Relaxed structures from a DFT study of interstitial H in amorphous In-Ga-Zn oxide (In:Ga:Zn = 5:1:6)

They can include metastable forms and reference structures, such as a clean host or a free molecule. Learned potentials proposed many of the starting structures, and made any amorphous part.

A periodic cell (Ga6HIn30O90Zn36, charge +1), relaxed in r2SCAN:
163
Lattice="12.7649 0 0 0 12.7649 0 0 0 12.7649" pbc="T T T"
Zn 3.222 6.746 0.167
Ga 1.921 0.012 0.305
O 2.968 4.384 0.253
Zn 7.168 8.357 0.326
O 7.294 10.42 0.424
O 8.522 6.924 0.522
Zn 10.26 7.834 0.509
O 9.334 12.574 0.531
O 5.639 2.958 0.595
Zn 5.9 4.894 0.588
O 5.131 6.669 0.677
Zn 3.691 2.722 0.849
Zn 9.066 2.424 0.873
O 12.745 4.89 0.887
O 9.607 4.368 0.992
O 11.063 2.062 1.145
Ga 11.35 3.876 1.503
O 10.075 9.545 1.634
O 4.079 9.8 1.629
O 5.438 0.048 1.733
O 2.13 6.7 1.74
Zn 1.827 4.661 1.806
In 0.119 7.113 1.848
O 0.579 9.299 1.836
O 2.176 12.22 2.028
O 11.825 12.315 1.979
Zn 6.265 2.01 2.13
In 5.937 10.631 2.141
O 8.112 1.599 2.29
O 10.847 6.72 2.28
O 6.727 8.572 2.293
O 6.797 5.441 2.439
In 8.874 5.841 2.369
Ga 5.749 7.023 2.392
Zn 8.73 12.52 2.466
O 3.186 2.406 2.696
In 11.832 10.472 2.832
Zn 8.594 9.2 2.946
In 2.507 10.233 2.938
In 3.706 0.39 3.039
In 11.601 1.236 3.179
O 11.685 3.405 3.279
O 7.724 11.01 3.321
Zn 2.807 6.721 3.58
O 2.067 4.867 3.791
O 6.334 2.795 3.929
O 8.91 4.199 3.911
O 4.755 6.815 3.867
O 8.755 7.476 3.976
O 4.191 11.248 3.985
O 9.718 0.61 4.139
O 0.279 7.248 4.069
Zn 8.415 2.208 4.188
Zn 6.942 4.65 4.243
O 0.795 10.618 4.191
In 10.894 7.444 4.29
O 2.735 8.581 4.359
O 10.895 9.555 4.402
O 0.313 1.075 4.634
Ga 10.57 3.971 4.647
In 2.814 3.047 4.712
O 3.793 1.103 5.023
Zn 0.897 8.816 5.033
Zn 0.614 5.324 5.12
O 11.364 5.518 5.117
In 4.564 8.317 5.338
Zn 7.361 11.055 5.258
Zn 0.582 12.109 5.411
In 5.753 1.795 5.65
O 6.542 9.024 5.83
O 10.634 2.676 5.921
O 7.133 5.708 5.915
O 6.232 12.498 5.931
Zn 9.889 12.63 5.911
O 1.231 3.49 6.007
In 4.17 11.938 6.026
Zn 12.533 2.135 6.127
In 8.145 7.634 6.066
O 7.643 2.54 6.344
O 4.439 3.393 6.288
O 8.947 10.858 6.345
O 10.242 7.833 6.426
Zn 5.28 5.182 6.484
O 4.051 6.64 6.497
In 10.957 9.886 6.512
O 11.663 11.927 6.454
O 2.073 11.915 6.694
O 0.347 9.112 6.911
O 4.14 9.873 6.863
Zn 11.17 6.16 6.969
O 0.336 5.783 7.211
Zn 7.878 4.396 7.326
O 9.697 5.163 7.632
In 2.178 9.956 7.738
Zn 10.495 3.293 7.781
O 4.197 0.528 7.907
In 5.976 9.383 7.941
O 9.486 0.154 7.976
O 12.245 2.558 8.136
In 1.081 3.949 8.099
Zn 0.369 7.484 8.108
In 8.005 1.551 8.153
Ga 2.312 0.153 8.331
O 6.054 4.537 8.261
O 8.041 8.868 8.282
In 4.263 2.76 8.406
Zn 11.45 12.344 8.408
In 3.661 6.557 8.504
O 10.726 10.402 8.636
In 8.627 10.983 8.562
O 2.99 4.572 8.695
O 2.187 8.02 8.69
O 2.159 1.947 8.823
O 9.007 3.102 9.009
O 5.405 7.679 8.954
O 6.448 11.13 8.957
O 6.215 1.829 9.144
O 2.719 11.289 9.243
O 0.402 12.642 9.214
Zn 5.477 12.73 9.298
Zn 10.06 5.856 9.418
O 11.639 7.123 9.397
In 6.382 5.755 9.889
O 8.345 6.358 10.137
Zn 8.19 8.272 10.142
In 11.221 9.062 10.13
In 0.248 1.802 10.183
O 0.721 3.894 10.395
Zn 1.188 11.325 10.428
O 0.464 9.45 10.507
O 4.363 5.981 10.572
Zn 1.779 8.042 10.614
O 4.233 2.896 10.663
Zn 9.964 2.906 10.708
O 8.471 11.393 10.717
O 11.068 1.357 10.827
In 2.75 4.53 10.924
Zn 4.884 7.936 10.948
H 3.823 2.102 11.071
O 10.548 4.826 11.06
Zn 6.614 10.658 11.226
In 6.425 2.664 11.276
O 6.612 8.629 11.251
O 1.614 6.293 11.352
O 9.638 8.773 11.406
O 6.276 0.583 11.473
O 6.913 4.676 11.643
In 12.458 5.564 11.551
Zn 8.274 0.313 11.67
O 4.816 11.208 11.738
O 8.46 2.242 11.8
O 3.259 8.398 11.787
Zn 8.794 5.411 11.997
O 11.422 10.989 12.001
O 0.635 0.909 12.175
O 1.789 11.072 12.281
O 3.451 1.005 12.602
O 12.113 7.62 12.609
In 0.155 9.712 12.636
Zn 3.523 10.105 12.583
In 9.375 10.574 12.6
Ga 5.014 0.003 12.654
In 11.409 0.316 12.69

A periodic cell (Ga6HIn30O90Zn36, charge +1), relaxed in r2SCAN:
163
Lattice="12.7649 0 0 0 12.7649 0 0 0 12.7649" pbc="T T T"
O 3.439 0.913 0.011
Zn 3.197 6.58 0.148
O 2.942 4.376 0.299
Zn 7.262 8.432 0.327
Ga 1.885 12.726 0.337
O 7.295 10.494 0.382
O 8.547 6.961 0.54
Zn 10.293 7.832 0.51
O 9.424 12.559 0.535
O 5.571 3.028 0.731
Zn 5.878 4.932 0.66
O 5.083 6.729 0.69
H 3.936 9.381 0.701
Zn 3.646 2.685 0.84
Zn 9.047 2.478 0.877
O 9.618 4.405 1.039
O 0.002 4.885 0.956
O 11.049 2.09 1.201
O 4.092 9.852 1.542
Ga 11.348 3.895 1.562
O 10.11 9.575 1.567
O 2.149 6.709 1.764
O 0.594 9.291 1.844
O 5.383 12.712 1.812
Zn 1.842 4.621 1.882
In 0.136 7.088 1.889
O 11.841 12.341 2.018
Zn 6.249 1.96 2.138
O 2.091 12.142 2.062
In 6.018 10.656 2.152
O 8.101 1.581 2.255
O 10.855 6.74 2.298
O 6.755 8.62 2.282
In 8.87 5.875 2.399
Ga 5.762 7.08 2.39
Zn 8.789 12.529 2.449
O 6.793 5.489 2.462
O 3.11 2.373 2.725
In 11.838 10.481 2.829
In 2.458 10.19 2.913
In 3.633 0.347 3.044
Zn 8.712 9.239 3.013
In 11.622 1.256 3.227
O 11.704 3.423 3.333
O 7.792 11.018 3.333
Zn 2.842 6.693 3.593
O 2.091 4.862 3.842
O 8.905 4.194 3.93
O 4.777 6.851 3.866
O 6.362 2.764 3.966
O 8.75 7.47 3.994
O 4.128 11.17 3.971
O 9.715 0.641 4.133
Zn 8.403 2.209 4.141
O 0.269 7.244 4.092
O 0.758 10.584 4.226
Zn 6.926 4.647 4.254
In 10.898 7.429 4.318
O 2.735 8.565 4.346
O 10.778 9.564 4.332
O 0.345 1.071 4.673
Ga 10.559 3.97 4.69
In 2.817 2.999 4.753
O 3.789 1.049 5.034
Zn 0.618 5.309 5.147
Zn 0.918 8.788 5.06
O 11.361 5.512 5.16
Zn 7.346 11.027 5.267
In 4.555 8.307 5.365
Zn 0.585 12.093 5.432
In 5.76 1.756 5.687
O 6.544 9.006 5.833
O 10.647 2.651 5.939
O 7.121 5.674 5.939
O 6.183 12.444 5.899
Zn 9.847 12.666 5.908
O 1.248 3.471 6.031
In 4.137 11.897 6.039
In 8.148 7.591 6.103
Zn 12.55 2.14 6.164
O 8.939 10.869 6.343
O 7.619 2.477 6.45
O 4.439 3.314 6.381
O 10.26 7.842 6.416
O 11.633 11.922 6.408
O 4.09 6.621 6.529
In 10.934 9.896 6.467
Zn 5.274 5.113 6.561
O 2.042 11.878 6.777
O 0.34 9.097 6.918
O 4.119 9.846 6.915
Zn 11.187 6.179 7.025
O 0.376 5.777 7.189
Zn 7.886 4.349 7.344
O 9.688 5.166 7.621
Zn 10.494 3.288 7.783
In 2.144 9.935 7.77
In 6.012 9.319 7.94
O 9.489 0.165 7.964
O 4.143 0.414 7.986
In 1.129 3.969 8.11
Zn 0.422 7.459 8.093
O 12.266 2.617 8.168
In 7.985 1.525 8.284
O 6.098 4.467 8.309
O 8.096 8.808 8.253
Zn 11.394 12.397 8.341
Ga 2.273 0.134 8.415
In 3.7 6.571 8.545
In 8.645 10.97 8.543
In 4.324 2.704 8.561
O 10.742 10.398 8.612
O 3.007 4.608 8.712
O 2.202 8.014 8.729
O 2.152 1.935 8.901
O 6.505 11.071 8.909
O 9.032 3.11 9.026
O 5.457 7.646 8.995
O 0.326 12.705 9.16
O 6.241 1.567 9.338
O 11.613 7.058 9.273
Zn 10.033 5.774 9.441
O 2.523 11.211 9.398
Zn 5.35 12.555 9.406
In 6.358 5.651 9.973
In 11.199 8.954 10.021
Zn 8.175 8.218 10.123
In 0.272 1.859 10.212
O 8.331 6.313 10.172
O 0.775 3.941 10.442
O 0.419 9.368 10.489
Zn 0.635 11.385 10.482
O 4.424 3.07 10.625
Zn 10.006 2.957 10.726
O 4.364 6.053 10.66
Zn 1.845 8.034 10.667
O 8.527 11.481 10.697
O 11.103 1.402 10.863
In 2.863 4.434 10.935
O 10.604 4.863 11.11
Zn 4.937 7.926 11.053
Zn 3.298 10.56 11.119
Zn 6.709 10.709 11.193
O 4.906 11.578 11.243
O 6.653 8.695 11.261
In 6.35 2.666 11.405
O 9.662 8.793 11.371
O 1.732 6.309 11.456
In 12.552 5.525 11.623
Zn 8.377 0.402 11.702
O 3.342 8.726 11.72
O 8.505 2.349 11.793
O 6.93 4.699 11.768
O 11.565 11.057 11.945
Zn 8.805 5.406 12.043
O 6.512 0.717 12.061
O 0.655 0.958 12.214
O 1.71 11.119 12.164
In 9.452 10.609 12.527
O 12.147 7.579 12.628
In 0.195 9.644 12.628
Ga 5.018 0.011 12.698
In 11.447 0.377 12.739

A periodic cell (Ga6HIn30O90Zn36, charge +1), relaxed in HSE06:
163
Lattice="12.7649 0 0 0 12.7649 0 0 0 12.7649" pbc="T T T"
O 3.43 0.91 0.013
Zn 3.187 6.562 0.157
O 2.929 4.366 0.295
Zn 7.29 8.42 0.307
Ga 1.886 12.712 0.336
O 7.334 10.491 0.357
O 8.578 6.955 0.527
Zn 10.318 7.835 0.497
O 9.442 12.551 0.515
O 5.566 3.023 0.735
Zn 5.886 4.927 0.663
O 5.069 6.71 0.709
H 3.946 9.393 0.75
Zn 9.061 2.474 0.86
Zn 3.642 2.682 0.851
O 9.634 4.398 1.044
O 0.003 4.856 0.985
O 11.054 2.082 1.231
O 10.124 9.581 1.537
Ga 11.347 3.881 1.593
O 4.111 9.867 1.582
O 2.135 6.692 1.773
O 0.589 9.302 1.834
O 5.362 12.69 1.811
Zn 1.844 4.616 1.9
In 0.141 7.107 1.902
O 11.798 12.34 2.048
Zn 6.244 1.936 2.13
In 6.065 10.656 2.077
O 2.093 12.146 2.061
O 8.097 1.564 2.216
O 6.763 8.621 2.242
O 10.866 6.734 2.3
In 8.885 5.875 2.376
Ga 5.771 7.085 2.388
Zn 8.815 12.527 2.433
O 6.812 5.501 2.458
O 3.121 2.374 2.743
In 11.847 10.478 2.823
In 2.459 10.212 2.937
Zn 8.725 9.245 2.972
In 3.617 0.351 3.062
In 11.617 1.25 3.252
O 7.783 11.016 3.31
O 11.7 3.412 3.356
Zn 2.857 6.699 3.587
O 8.927 4.193 3.916
O 2.11 4.865 3.866
O 4.789 6.888 3.865
O 8.752 7.47 3.945
O 6.389 2.744 3.968
O 4.036 11.219 4.024
O 9.705 0.655 4.132
Zn 8.414 2.214 4.075
O 0.255 7.253 4.087
Zn 6.951 4.634 4.235
O 0.747 10.586 4.212
In 10.894 7.425 4.306
O 2.738 8.57 4.348
O 10.784 9.555 4.312
O 0.324 1.053 4.687
Ga 10.565 3.981 4.708
In 2.839 3.01 4.768
O 3.804 1.084 5.04
Zn 0.912 8.796 5.049
Zn 0.623 5.311 5.166
O 11.355 5.528 5.172
Zn 7.331 11.059 5.247
In 4.535 8.302 5.389
Zn 0.573 12.075 5.445
In 5.776 1.764 5.693
O 6.53 8.974 5.846
O 10.661 2.658 5.944
O 7.123 5.67 5.914
O 6.154 12.453 5.889
Zn 9.836 12.686 5.917
O 1.276 3.46 6.043
In 8.117 7.572 6.012
In 4.114 11.925 6.056
Zn 12.565 2.156 6.163
O 8.915 10.891 6.328
O 4.459 3.305 6.412
O 10.196 7.858 6.368
In 10.879 9.9 6.441
O 11.608 11.903 6.396
O 7.599 2.484 6.492
O 4.1 6.618 6.546
Zn 5.288 5.112 6.59
O 2.034 11.879 6.795
O 0.362 9.108 6.91
O 4.122 9.852 6.919
Zn 11.162 6.222 7.038
O 0.38 5.763 7.184
Zn 7.895 4.358 7.346
O 9.698 5.149 7.626
Zn 10.512 3.289 7.785
In 2.156 9.931 7.771
In 6.022 9.317 7.943
O 9.464 0.164 7.977
O 4.123 0.411 8.004
Zn 0.452 7.458 8.049
In 1.135 3.974 8.111
O 12.289 2.635 8.181
In 7.988 1.546 8.306
O 6.13 4.508 8.322
O 8.093 8.856 8.288
Zn 11.389 12.368 8.327
Ga 2.254 0.12 8.434
In 8.628 10.979 8.538
In 4.298 2.676 8.567
In 3.704 6.569 8.554
O 10.726 10.396 8.583
O 3.001 4.61 8.717
O 2.21 8.008 8.732
O 2.149 1.919 8.918
O 6.492 11.072 8.906
O 9.063 3.096 9.038
O 5.442 7.663 8.998
O 11.547 7.102 9.115
O 0.308 12.704 9.172
O 6.242 1.569 9.339
Zn 10.027 5.77 9.446
O 2.493 11.196 9.401
Zn 5.354 12.558 9.405
In 6.361 5.659 9.987
In 11.193 8.944 9.958
Zn 8.177 8.223 10.13
In 0.278 1.857 10.218
O 8.327 6.317 10.182
O 0.796 3.921 10.471
O 0.387 9.345 10.5
Zn 0.601 11.382 10.505
O 4.432 3.078 10.61
Zn 10.01 2.957 10.739
O 4.371 6.051 10.651
Zn 1.836 8.023 10.668
O 8.527 11.479 10.688
O 11.131 1.431 10.905
In 2.875 4.43 10.934
Zn 4.924 7.936 11.041
O 10.636 4.882 11.112
Zn 3.284 10.56 11.122
Zn 6.71 10.701 11.178
O 6.648 8.688 11.266
O 9.702 8.803 11.35
O 4.901 11.566 11.262
In 6.342 2.665 11.409
O 1.728 6.291 11.45
Zn 8.356 0.393 11.72
In 12.586 5.46 11.685
O 3.331 8.722 11.715
O 8.494 2.346 11.787
O 6.929 4.69 11.763
Zn 8.81 5.404 12.032
O 11.59 11.079 11.957
O 6.491 0.723 12.059
O 0.658 0.939 12.218
O 1.699 11.104 12.171
In 9.484 10.616 12.491
O 12.176 7.559 12.647
In 0.18 9.632 12.623
Ga 5.003 0.014 12.696
In 11.46 0.388 12.758

A periodic cell (Ga6HIn30O90Zn36, charge +1), relaxed in r2SCAN:
163
Lattice="12.7649 0 0 0 12.7649 0 0 0 12.7649" pbc="T T T"
Zn 3.24 6.836 0.172
Ga 1.931 0.043 0.314
O 2.967 4.402 0.278
Zn 7.145 8.394 0.338
O 7.255 10.467 0.419
O 8.507 6.952 0.536
Zn 10.255 7.854 0.516
O 9.41 12.565 0.542
Zn 5.885 4.939 0.621
O 5.623 3.028 0.684
O 5.15 6.727 0.699
Zn 9.096 2.46 0.86
Zn 3.689 2.755 0.903
O 12.752 4.938 0.894
O 9.63 4.401 1.008
O 11.096 2.085 1.135
Ga 11.374 3.898 1.505
O 4.088 9.985 1.47
O 10.066 9.566 1.638
O 2.144 6.746 1.738
O 5.401 0.054 1.813
Zn 1.833 4.702 1.814
In 0.123 7.133 1.847
O 0.601 9.321 1.825
O 2.131 12.248 2.039
O 11.856 12.328 1.975
Zn 6.272 1.979 2.139
O 8.128 1.586 2.229
In 5.935 10.665 2.197
O 10.848 6.758 2.285
O 6.72 8.609 2.32
In 8.883 5.859 2.383
Ga 5.777 7.038 2.424
O 6.81 5.457 2.484
Zn 8.76 12.516 2.453
O 3.177 2.415 2.739
In 11.838 10.484 2.828
In 2.514 10.234 2.867
Zn 8.607 9.206 2.975
In 3.664 0.39 3.067
In 11.625 1.247 3.174
O 11.7 3.415 3.282
O 7.751 11.021 3.329
Zn 2.815 6.728 3.581
O 2.072 4.886 3.799
O 8.923 4.189 3.916
O 4.76 6.814 3.877
O 6.415 2.748 3.971
O 8.756 7.471 4.001
O 4.188 11.211 3.961
O 9.728 0.625 4.131
Zn 8.437 2.196 4.107
O 0.285 7.266 4.069
O 0.807 10.626 4.172
Zn 6.968 4.634 4.28
In 10.904 7.455 4.305
O 2.758 8.6 4.321
O 10.889 9.569 4.398
O 0.323 1.086 4.643
In 2.825 3.058 4.742
Ga 10.582 3.965 4.654
O 3.791 1.084 5.042
Zn 0.923 8.837 5.021
Zn 0.622 5.339 5.124
O 11.371 5.517 5.116
Zn 7.379 11.042 5.268
In 4.565 8.303 5.351
Zn 0.569 12.106 5.4
In 5.759 1.76 5.681
O 6.557 8.989 5.838
O 10.635 2.665 5.923
O 6.213 12.451 5.904
Zn 9.874 12.681 5.937
O 1.233 3.507 6.018
O 7.156 5.653 5.984
In 4.166 11.906 6.01
Zn 12.541 2.144 6.139
In 8.161 7.594 6.106
O 4.436 3.367 6.312
O 10.266 7.83 6.436
O 8.959 10.875 6.355
O 7.573 2.469 6.511
Zn 5.295 5.136 6.528
O 4.077 6.614 6.508
In 10.96 9.902 6.511
O 11.653 11.95 6.455
O 2.066 11.901 6.682
O 0.358 9.124 6.904
O 4.145 9.852 6.872
Zn 11.175 6.134 6.973
O 0.345 5.803 7.217
Zn 7.889 4.303 7.397
O 9.711 5.149 7.662
In 2.183 9.961 7.743
Zn 10.46 3.242 7.785
O 4.182 0.518 7.891
In 6.004 9.352 7.936
O 9.471 0.172 8
O 12.25 2.58 8.141
In 1.095 3.972 8.109
Zn 0.358 7.506 8.114
Ga 2.29 0.175 8.294
In 7.901 1.469 8.319
O 6.021 4.427 8.328
O 8.074 8.849 8.279
Zn 11.433 12.364 8.415
In 4.303 2.732 8.474
In 3.668 6.553 8.511
O 10.736 10.41 8.64
In 8.633 10.982 8.562
O 3.004 4.574 8.725
O 2.198 8.022 8.681
O 2.167 1.958 8.84
O 5.445 7.635 8.942
O 6.452 11.107 8.941
O 8.962 3.083 9.006
O 2.755 11.32 9.233
O 0.412 12.657 9.184
O 6.134 1.614 9.377
Zn 10.069 5.89 9.427
O 11.664 7.144 9.447
Zn 5.176 12.487 9.408
In 6.381 5.704 9.909
O 8.334 6.35 10.148
Zn 8.184 8.265 10.149
In 0.267 1.826 10.173
In 11.236 9.1 10.159
O 0.725 3.934 10.401
Zn 1.195 11.361 10.408
O 0.497 9.478 10.489
O 4.372 5.998 10.599
Zn 1.814 8.069 10.605
O 4.232 2.924 10.726
Zn 10.016 2.952 10.677
O 8.5 11.447 10.712
O 11.089 1.366 10.806
Zn 4.926 7.928 10.928
In 2.754 4.554 10.955
H 3.823 2.133 11.141
O 10.561 4.862 11.068
O 6.617 8.696 11.249
Zn 6.662 10.725 11.219
In 6.44 2.655 11.385
O 1.643 6.341 11.39
O 9.63 8.789 11.407
O 4.824 11.465 11.428
In 12.469 5.623 11.541
Zn 8.395 0.375 11.689
O 6.912 4.685 11.689
O 3.31 8.476 11.75
O 8.544 2.323 11.779
O 6.499 0.682 11.947
Zn 8.797 5.421 12.016
O 11.442 10.981 11.984
O 0.656 0.933 12.161
O 1.823 11.118 12.249
Zn 3.62 10.246 12.385
O 3.472 1.03 12.649
O 12.115 7.657 12.61
In 0.201 9.735 12.623
In 9.373 10.584 12.6
Ga 5.037 0.036 12.72
In 11.442 0.327 12.683

A periodic cell (Ga6HIn30O90Zn36, charge +1), relaxed in HSE06:
163
Lattice="12.7649 0 0 0 12.7649 0 0 0 12.7649" pbc="T T T"
Zn 3.223 6.731 0.189
O 2.966 4.395 0.261
Zn 7.209 8.363 0.329
Ga 1.935 12.761 0.299
O 7.359 10.426 0.43
O 8.563 6.934 0.522
Zn 10.3 7.842 0.507
O 9.359 12.583 0.532
O 5.635 2.965 0.611
Zn 5.913 4.9 0.6
O 5.127 6.662 0.705
Zn 9.091 2.428 0.872
Zn 3.688 2.727 0.855
O 0.001 4.85 0.939
O 9.634 4.373 1.008
O 11.077 2.067 1.2
Ga 11.355 3.873 1.563
O 10.103 9.555 1.619
O 4.096 9.836 1.67
O 5.424 0.058 1.756
Zn 1.848 4.655 1.85
O 2.128 6.69 1.763
O 0.572 9.307 1.828
In 0.138 7.138 1.875
O 2.193 12.23 2.023
O 11.784 12.331 2.038
Zn 6.266 1.991 2.134
In 5.971 10.643 2.081
O 8.115 1.602 2.269
O 10.877 6.708 2.294
O 6.732 8.584 2.274
O 6.824 5.466 2.436
In 8.898 5.852 2.358
Ga 5.76 7.038 2.4
Zn 8.755 12.532 2.461
O 3.179 2.428 2.712
In 11.855 10.478 2.83
Zn 8.602 9.224 2.898
In 2.534 10.266 2.974
In 3.688 0.414 3.057
In 11.594 1.246 3.229
O 11.687 3.412 3.33
O 7.715 11.023 3.309
Zn 2.825 6.74 3.594
O 2.093 4.883 3.84
O 6.361 2.784 3.94
O 8.936 4.214 3.913
O 4.773 6.854 3.878
O 8.774 7.487 3.917
O 4.13 11.305 4.029
Zn 8.426 2.229 4.149
O 0.284 7.261 4.077
O 9.704 0.641 4.157
Zn 6.961 4.642 4.217
O 0.808 10.636 4.176
In 10.907 7.448 4.286
O 2.751 8.6 4.38
O 10.939 9.55 4.4
O 0.301 1.073 4.662
In 2.837 3.067 4.738
Ga 10.579 4.004 4.69
O 3.811 1.147 5.027
Zn 0.896 8.841 5.024
Zn 0.625 5.338 5.164
O 11.364 5.553 5.16
Zn 7.363 11.111 5.246
In 4.558 8.316 5.378
Zn 0.579 12.102 5.426
In 5.771 1.814 5.665
O 10.654 2.696 5.943
O 7.135 5.707 5.879
O 6.542 8.983 5.864
O 6.209 12.522 5.931
Zn 9.88 12.668 5.938
O 1.268 3.484 6.038
In 8.122 7.604 5.95
In 4.156 11.972 6.04
Zn 12.554 2.163 6.144
O 4.463 3.392 6.329
O 8.931 10.898 6.344
O 7.636 2.558 6.384
O 10.173 7.864 6.379
O 11.645 11.923 6.447
Zn 5.297 5.188 6.521
O 4.067 6.646 6.532
In 10.905 9.903 6.493
O 2.077 11.927 6.713
O 0.384 9.144 6.906
O 4.167 9.891 6.881
Zn 11.156 6.239 7.019
O 0.36 5.775 7.215
Zn 7.895 4.425 7.314
O 9.707 5.165 7.637
In 2.21 9.962 7.738
Zn 10.52 3.315 7.796
O 4.182 0.537 7.917
O 9.459 0.177 8.002
In 6.01 9.385 7.962
In 1.097 3.96 8.119
Zn 0.433 7.498 8.051
In 8.016 1.604 8.188
O 12.272 2.589 8.168
O 6.11 4.591 8.274
Ga 2.298 0.148 8.355
In 4.234 2.741 8.42
O 8.056 8.95 8.365
Zn 11.459 12.332 8.394
In 3.681 6.564 8.53
O 10.722 10.422 8.612
In 8.622 11.017 8.582
O 3.004 4.575 8.713
O 2.215 8.029 8.707
O 2.165 1.94 8.845
O 9.05 3.112 9.04
O 5.41 7.7 8.978
O 6.441 11.144 8.975
O 6.214 1.847 9.158
O 11.551 7.182 9.159
O 0.393 12.656 9.229
O 2.688 11.283 9.256
Zn 5.495 12.749 9.26
Zn 10.048 5.848 9.435
In 6.397 5.771 9.911
In 11.214 9.032 10.037
In 0.259 1.802 10.207
O 8.349 6.377 10.173
Zn 8.2 8.294 10.185
O 0.757 3.87 10.438
Zn 1.152 11.308 10.437
O 0.424 9.424 10.519
O 4.378 5.986 10.575
Zn 1.776 8.037 10.628
O 4.236 2.895 10.674
Zn 9.979 2.915 10.738
O 8.481 11.407 10.73
O 11.103 1.397 10.894
In 2.774 4.534 10.934
Zn 4.883 7.949 10.963
H 3.828 2.109 11.091
O 10.591 4.859 11.077
Zn 6.629 10.669 11.242
In 6.423 2.669 11.303
O 1.603 6.274 11.332
O 6.611 8.638 11.281
O 9.707 8.799 11.397
O 6.279 0.598 11.504
O 6.915 4.675 11.648
Zn 8.271 0.321 11.703
In 12.51 5.469 11.65
O 8.457 2.256 11.808
O 3.252 8.386 11.812
O 4.848 11.191 11.832
Zn 8.807 5.42 12.003
O 11.463 11.041 12.053
O 0.651 0.906 12.195
O 1.78 11.054 12.286
O 3.453 1.009 12.602
O 12.152 7.585 12.633
In 0.134 9.696 12.632
Zn 3.512 10.093 12.616
In 9.427 10.597 12.581
Ga 5.013 0.019 12.673
In 11.437 0.339 12.737

A periodic cell (Ga6HIn30O90Zn36, charge +1), relaxed in r2SCAN:
163
Lattice="12.7649 0 0 0 12.7649 0 0 0 12.7649" pbc="T T T"
Zn 3.171 6.767 0.116
O 2.984 4.343 0.281
Zn 7.316 8.395 0.293
Ga 1.895 12.712 0.326
O 7.438 10.448 0.367
O 8.594 6.94 0.514
Zn 10.325 7.821 0.495
O 9.377 12.588 0.518
O 5.605 2.936 0.62
Zn 5.833 4.892 0.59
O 5.065 6.696 0.65
Zn 3.648 2.636 0.78
H 3.982 9.514 0.782
Zn 9.033 2.458 0.892
O 9.611 4.381 1.02
O 0.012 4.862 0.964
O 11.035 2.092 1.22
Ga 11.341 3.899 1.576
O 10.169 9.567 1.555
O 4.157 9.667 1.726
Zn 1.892 4.644 1.837
O 2.16 6.709 1.755
O 5.465 12.743 1.761
In 0.148 7.085 1.902
O 0.605 9.29 1.851
In 6.072 10.637 2.014
O 2.167 12.132 2.042
O 11.832 12.351 2.026
Zn 6.23 2.024 2.159
O 6.796 8.596 2.225
O 8.08 1.609 2.3
O 10.869 6.706 2.293
Ga 5.748 7.088 2.332
O 6.779 5.482 2.389
In 8.866 5.867 2.372
Zn 8.776 12.553 2.453
O 3.195 2.356 2.698
In 11.858 10.487 2.829
Zn 8.717 9.254 2.946
In 2.47 10.203 2.95
In 3.697 0.341 3.052
In 11.617 1.265 3.241
O 11.694 3.434 3.346
O 7.777 11.023 3.303
Zn 2.868 6.701 3.586
O 2.103 4.866 3.813
O 4.803 6.89 3.845
O 6.291 2.827 3.945
O 8.898 4.227 3.923
O 8.757 7.496 3.937
O 4.09 11.218 4.04
O 9.714 0.654 4.133
O 0.27 7.251 4.097
Zn 8.395 2.246 4.191
Zn 6.892 4.686 4.191
O 0.765 10.603 4.237
In 10.894 7.439 4.299
O 10.795 9.575 4.332
O 2.727 8.564 4.36
O 0.358 1.079 4.668
In 2.82 3.01 4.716
Ga 10.549 3.999 4.696
O 3.801 1.085 5.05
Zn 0.618 5.316 5.134
Zn 0.914 8.799 5.069
O 11.352 5.539 5.168
Zn 7.334 11.074 5.234
In 4.558 8.356 5.348
Zn 0.609 12.109 5.449
In 5.764 1.808 5.682
O 7.093 5.754 5.842
O 6.536 9.068 5.83
O 10.654 2.677 5.945
O 6.203 12.5 5.942
Zn 9.858 12.662 5.89
O 1.259 3.481 6.013
In 8.121 7.65 6.008
In 4.137 11.948 6.081
Zn 12.558 2.155 6.152
O 7.686 2.571 6.304
O 8.92 10.9 6.335
O 4.447 3.364 6.363
O 10.21 7.874 6.392
O 11.642 11.936 6.398
Zn 5.258 5.18 6.503
O 4.065 6.672 6.5
In 10.921 9.914 6.457
O 2.044 11.904 6.83
O 0.342 9.126 6.922
O 4.122 9.888 6.924
Zn 11.17 6.239 7.031
Zn 7.872 4.474 7.237
O 0.373 5.772 7.166
O 9.674 5.18 7.578
Zn 10.543 3.354 7.786
In 2.153 9.959 7.801
O 9.506 0.185 7.954
O 4.164 0.437 8.033
Zn 0.446 7.459 8.038
In 5.998 9.39 7.953
In 8.1 1.655 8.142
In 1.126 3.977 8.1
O 12.279 2.614 8.163
O 6.139 4.616 8.23
O 8.074 8.905 8.286
Zn 11.424 12.404 8.325
Ga 2.301 0.139 8.475
In 4.277 2.756 8.501
In 3.717 6.594 8.525
O 10.743 10.425 8.592
In 8.639 11.013 8.553
O 2.998 4.636 8.688
O 2.2 8.023 8.71
O 2.146 1.95 8.89
O 5.431 7.72 8.99
O 6.447 11.106 9.045
O 6.302 1.822 9.077
O 9.112 3.151 9.067
O 11.57 7.055 9.151
O 0.339 12.704 9.187
Zn 5.587 0.022 9.326
Zn 10.023 5.72 9.428
O 2.561 11.21 9.46
In 6.38 5.715 9.945
In 11.188 8.93 9.947
Zn 8.204 8.247 10.12
In 0.272 1.866 10.223
O 8.358 6.341 10.159
O 0.783 3.932 10.44
O 0.385 9.363 10.476
Zn 0.595 11.39 10.523
O 4.413 3.077 10.563
O 4.378 6.065 10.612
Zn 1.778 8.001 10.627
O 8.546 11.444 10.69
Zn 9.959 2.915 10.79
O 11.106 1.411 10.893
In 2.881 4.465 10.932
Zn 4.916 7.956 11.048
O 10.602 4.842 11.109
Zn 3.282 10.521 11.172
Zn 6.682 10.661 11.203
In 6.332 2.663 11.294
O 6.666 8.634 11.261
O 6.236 0.523 11.431
O 1.713 6.286 11.442
O 9.711 8.787 11.362
Zn 8.264 0.331 11.678
O 6.936 4.687 11.712
In 12.557 5.47 11.65
O 3.261 8.624 11.735
O 8.401 2.249 11.822
Zn 8.804 5.404 12.019
O 4.901 11.043 11.98
O 11.59 11.088 11.96
O 0.658 0.955 12.226
O 1.679 11.093 12.181
In 9.511 10.616 12.513
O 12.176 7.554 12.633
In 0.18 9.616 12.628
O 3.443 0.885 12.697
Ga 5.013 12.728 12.677
In 11.44 0.391 12.757
